Relaxed surfaces of HgGa4SAs4 (Cm)

Miller indices refer to the conventional cell with roughly a = 13.3 Å, b = 4.0 Å, c = 9.8 Å, beta = 119.5°. A slab's termination, or an adsorbate's site, needn't be the most stable one. Unless it was free, the lattice is the bulk crystal's, which may come from another functional.

A (510) slab (24 As, 24 Ga, 6 Hg and 6 S atoms), relaxed in r2SCAN+rVV10 with the first 20 atoms held:
60
Lattice="9.8752 0 0 -3.2438 11.5726 0 0 0 24.5196" pbc="T T F"
As 5.574 2.285 11.1
Hg 3.278 9.205 11.14
Ga 3.16 2.202 11.241
Ga 6.517 4.529 11.221
As 5.837 9.148 11.237
As -0.896 4.484 11.298
Ga -0.095 6.795 11.304
As -0.805 11.441 11.275
Ga 6.618 11.448 11.262
S 2.231 6.736 11.405
As 5.574 5.739 13.114
Hg 6.522 1.086 13.154
Ga 6.517 7.982 13.236
As 9.08 1.029 13.252
Ga -0.014 3.329 13.277
As 2.439 3.322 13.289
Ga 3.16 5.656 13.256
As -0.896 7.938 13.312
Ga -0.095 10.248 13.319
S 2.231 10.189 13.42
As 2.403 6.889 6.702
As 6.017 2.142 6.862
As 5.795 8.986 7.031
As -0.628 4.387 7.054
S -1.024 11.365 7.371
Ga 6.898 4.255 7.64
Ga 0.236 6.578 7.638
Ga 3.416 8.894 7.594
Hg 3.64 2.152 7.67
Ga 6.642 11.078 7.785
Hg 3.222 5.827 8.938
Ga 6.487 1.162 9.098
As 2.329 10.456 9.065
Ga -0.122 3.397 9.231
As 5.799 5.71 9.21
Ga 6.581 8.022 9.187
Ga -0.083 10.321 9.211
As 8.943 1.079 9.32
As -0.823 7.995 9.282
S 2.213 3.344 9.419
As 5.573 9.194 15.132
As -0.879 4.529 15.254
As 2.409 6.808 15.258
Ga 3.156 9.142 15.348
As -0.916 11.379 15.327
Ga 6.485 11.45 15.308
Ga 3.142 2.125 15.385
S 5.487 2.158 15.383
Hg 6.411 4.753 15.357
Ga -0.042 6.824 15.384
Ga 6.633 0.706 16.709
Ga 0.133 3.011 16.79
Ga 3.377 5.27 16.866
Hg 6.856 7.879 16.905
Ga 0.203 9.877 16.883
As 8.942 0.929 17.397
As 2.447 3.136 17.514
As 2.518 10.175 17.481
S 5.444 5.591 17.579
As -0.586 7.727 17.614

A (30-2) slab (24 As, 24 Ga, 6 Hg and 6 S atoms), relaxed in r2SCAN+rVV10 with the first 20 atoms held:
60
Lattice="3.9983 0 0 0 28.6593 0 0 0 24.4694" pbc="T T F"
As 0 21.425 11.089
Hg 1.999 2.751 11.232
S 0 4.559 11.237
Ga 1.999 14.363 11.228
Ga 1.999 8.576 11.346
As 0 15.762 11.342
Ga 1.999 20.043 11.26
Ga 1.999 25.875 11.285
As 0 27.284 11.306
As 0 9.955 11.371
As 1.999 12.826 13.098
Ga 0 5.763 13.238
Hg 0 22.811 13.242
S 1.999 24.619 13.246
Ga 0 11.443 13.27
Ga 0 17.276 13.295
As 1.999 18.684 13.316
As 1.999 1.356 13.381
As 1.999 7.163 13.351
Ga 0 28.636 13.356
As 0 10.044 6.677
As 0 27.267 7.024
As 0 15.888 7.1
S 0 21.957 7.122
As 0 4.496 7.203
Ga 1.999 8.938 7.521
Hg 1.999 20.469 7.727
Ga 1.999 26.116 7.724
Ga 1.999 3.285 7.797
Ga 1.999 14.754 7.817
As 1.999 1.292 9.083
Hg 0 11.08 9.061
Ga 0 28.55 9.147
Ga 0 5.835 9.24
Ga 0 22.953 9.177
As 1.999 7.243 9.299
S 1.999 13.049 9.304
Ga 0 17.121 9.25
As 1.999 18.523 9.337
As 1.999 24.343 9.374
As 0 4.188 15.131
S 0 15.901 15.175
Ga 1.999 8.687 15.348
As 0 10.109 15.319
Ga 1.999 25.806 15.301
As 0 27.2 15.316
Ga 1.999 2.787 15.368
Hg 1.999 13.942 15.41
Ga 1.999 19.965 15.444
As 0 21.362 15.41
Hg 0 6.138 16.731
Ga 0 17.531 16.741
Ga 0 23.301 16.768
Ga 0 0.412 16.865
Ga 0 11.841 17.058
S 1.999 7.6 17.359
As 1.999 24.508 17.363
As 1.999 1.596 17.542
As 1.999 18.625 17.528
As 1.999 12.993 17.83

A (11-4) slab (24 As, 24 Ga, 6 Hg and 6 S atoms), relaxed in r2SCAN+rVV10 with the first 20 atoms held:
60
Lattice="6.9661 0 0 2.2222 16.3976 0 0 0 24.5218" pbc="T T F"
S 6.988 7.271 11.102
As 4.683 0.83 11.279
Ga 4.66 3.275 11.251
As 2.348 4.143 11.337
Ga 2.249 6.583 11.257
As 4.383 10.741 11.259
Ga 4.537 13.172 11.309
Ga 0.046 0.056 11.354
Hg 6.816 9.948 11.363
As 2.283 14.025 11.404
S 5.841 4.014 13.117
Ga 3.513 0.018 13.267
Ga 1.101 3.326 13.272
As 3.236 7.484 13.274
Ga 3.39 9.915 13.325
As 5.758 13.971 13.294
As 1.2 0.886 13.353
Hg 5.668 6.691 13.378
As 8.101 10.769 13.42
Ga 8.087 13.197 13.37
As 4.237 0.733 6.94
S 2.386 13.813 6.946
As 2.142 4.043 7.1
As 6.863 7.298 7.083
As 4.539 10.566 7.102
Hg 6.578 0.051 7.63
Ga 4.251 3.019 7.684
Ga 4.25 12.896 7.706
Ga 2.013 6.342 7.772
Ga 6.641 9.583 7.812
S 8.177 10.603 9.124
Ga 3.493 0.074 9.197
Ga 5.831 6.525 9.175
Ga 3.434 9.861 9.173
Hg 8.139 13.36 9.152
Ga 1.214 3.314 9.277
As 5.817 4.075 9.255
As 3.522 7.413 9.325
As 5.644 14.019 9.292
As 1.229 0.887 9.413
S 4.742 0.807 15.115
As 2.134 4.235 15.274
As 4.621 10.722 15.309
Ga 4.622 13.162 15.308
Ga 0.02 0.142 15.387
Ga 2.276 6.68 15.399
As 6.978 7.525 15.427
Ga 6.954 9.959 15.442
As 2.326 14.071 15.359
Hg 4.608 3.5 15.577
Hg 2.986 0.125 16.834
Ga 7.829 12.88 16.833
Ga 0.684 3.261 16.931
Ga 3.105 9.687 16.886
Ga 5.466 6.486 16.968
S 5.804 13.862 17.183
As 3.294 7.374 17.539
As 0.724 0.92 17.602
As 7.956 10.636 17.622
As 5.677 4.241 17.834

A (001) slab (8 As, 8 Ga, 2 Hg and 2 S atoms), relaxed in r2SCAN+rVV10 with the first 8 atoms held:
20
Lattice="3.9983 0 0 -1.9992 6.6731 0 0 0 29.7691" pbc="T T F"
Ga 1.999 4.266 12.093
As 1.999 1.852 12.623
Ga 0 1.15 13.839
S 1.999 5.498 14.069
Hg 0 4.719 15.7
As 0 2.18 16.029
Ga 1.999 1.742 17.351
As 0 6.062 17.881
As 1.999 3.746 7.055
Hg 1.999 6.139 7.666
Ga 0 3.605 8.51
As 0 1.313 9.345
Ga 1.999 0.59 10.527
As 0 4.817 10.786
Ga 1.999 5.425 19.099
As 1.999 2.994 19.478
Ga 0 2.491 20.797
As 0 0.026 21.295
Ga 0 5.582 22.035
S 0 3.551 22.807

A (11-2) slab (16 As, 16 Ga, 4 Hg and 4 S atoms), relaxed in r2SCAN+rVV10 with the first 15 atoms held:
40
Lattice="6.9661 0 0 -0.0727 10.6746 0 0 0 26.1866" pbc="T T F"
Hg 5.668 8.502 11.094
As 4.683 2.282 11.364
Ga 0.046 1.594 11.726
S 5.841 5.925 11.863
Ga 1.101 5.346 12.267
As -0.012 10.039 12.69
Ga 2.242 9.213 12.924
As 1.2 3.117 13.263
Ga 3.513 2.281 13.511
As 2.088 6.942 13.795
Hg 4.521 6.248 14.191
As 3.535 0.027 14.46
Ga 5.792 10.014 14.822
S 4.693 3.671 14.96
Ga 6.92 3.092 15.364
As 3.711 8.222 7.133
As 4.108 0.014 7.346
As 5.697 4.58 8.094
Ga 5.576 7.007 8.059
Hg 6.413 0.429 8.234
S 0.203 8.389 8.81
Ga 0.855 4.006 9.051
Ga 2.396 7.71 9.137
As 1.229 1.672 9.547
Ga 3.53 0.707 9.701
As 2.42 5.461 10.145
Ga 4.711 4.508 10.363
As 3.25 9.227 10.784
As 5.814 7.792 15.807
Ga 1.152 7.092 16.064
As 0.091 0.832 16.362
Ga 2.384 10.618 16.662
As 0.848 4.781 16.846
Ga 4.291 7.41 17.643
Hg 3.061 4.04 17.845
As 2.146 8.478 17.817
Ga 5.616 1.883 18.005
S 3.425 1.422 18.212
Ga 6.105 4.278 18.446
As 4.446 5.68 19.341

A (11-2) slab (16 As, 16 Ga, 4 Hg and 4 S atoms), relaxed in r2SCAN+rVV10 with the first 15 atoms held:
40
Lattice="6.9661 0 0 -0.0727 10.6746 0 0 0 26.1035" pbc="T T F"
As 3.495 7.626 10.74
Ga 5.808 6.79 10.988
As 4.456 0.776 11.272
Hg 6.888 0.082 11.668
As 5.83 4.536 11.937
Ga 1.194 3.848 12.299
S 0.022 8.179 12.437
Ga 2.249 7.6 12.841
As 1.208 1.618 13.263
Ga 3.462 0.792 13.497
As 2.348 5.372 13.836
Ga 4.66 4.535 14.084
As 3.236 9.197 14.368
Hg 5.668 8.502 14.764
As 4.683 2.282 15.033
As 3.669 6.92 7.032
As 4.428 9.296 7.464
Ga 5.377 5.405 7.798
As 5.265 2.981 7.87
Ga 6.598 8.995 8.459
Hg 0.654 2.853 8.725
As 0.151 6.702 8.885
Ga 2.535 6.146 9.125
S 1.124 10.507 9.225
Ga 3.393 9.817 9.675
As 2.424 3.92 10.157
Ga 4.669 3.019 10.294
Ga 0.067 1.597 15.382
S 5.869 5.931 15.52
Ga 1.177 5.496 16.007
As 0.094 9.98 16.302
Ga 2.395 9.152 16.677
As 1.233 3.189 16.912
Ga 3.464 2.184 17.237
Hg 4.108 5.906 17.443
As 1.884 7.022 17.77
Ga 5.675 0.089 18.019
As 3.346 0 18.383
Ga 6.471 2.394 18.4
S 4.624 3.666 18.67

A (11-1) slab (12 As, 12 Ga, 3 Hg and 3 S atoms), relaxed in r2SCAN+rVV10 with the first 12 atoms held:
30
Lattice="6.9661 0 0 -1.2202 8.9717 0 0 0 24.9831" pbc="T T F"
Hg 4.521 8.012 10.545
As 1.2 4.754 10.754
Ga 3.513 4.054 11.276
As 0.061 1.033 11.512
Ga 2.315 0.339 12.016
S 4.693 5.859 12.156
Ga -0.046 5.455 12.735
As 3.535 2.267 12.944
Ga 5.865 1.746 13.522
As 0.941 7.48 13.618
Hg 3.373 6.965 14.229
As 0.053 3.707 14.439
As 2.09 5.061 7.078
As 1.335 2.693 7.526
Ga 4.259 5.16 8.133
S 5.703 6.87 8.317
Ga 3.122 1.594 8.691
Ga 0.956 6.33 8.909
As 4.822 3.186 9.348
Ga 0.251 2.754 9.788
As 2.018 8.423 9.818
Ga 2.389 2.891 15.045
As 4.722 8.969 15.157
Ga -0.034 8.242 15.826
S 3.517 4.778 15.887
Ga 5.783 4.924 16.104
Ga 4.234 0.024 16.85
As 2.202 1.296 16.862
Hg 2.167 6.7 17.531
As -0.458 6.556 17.624
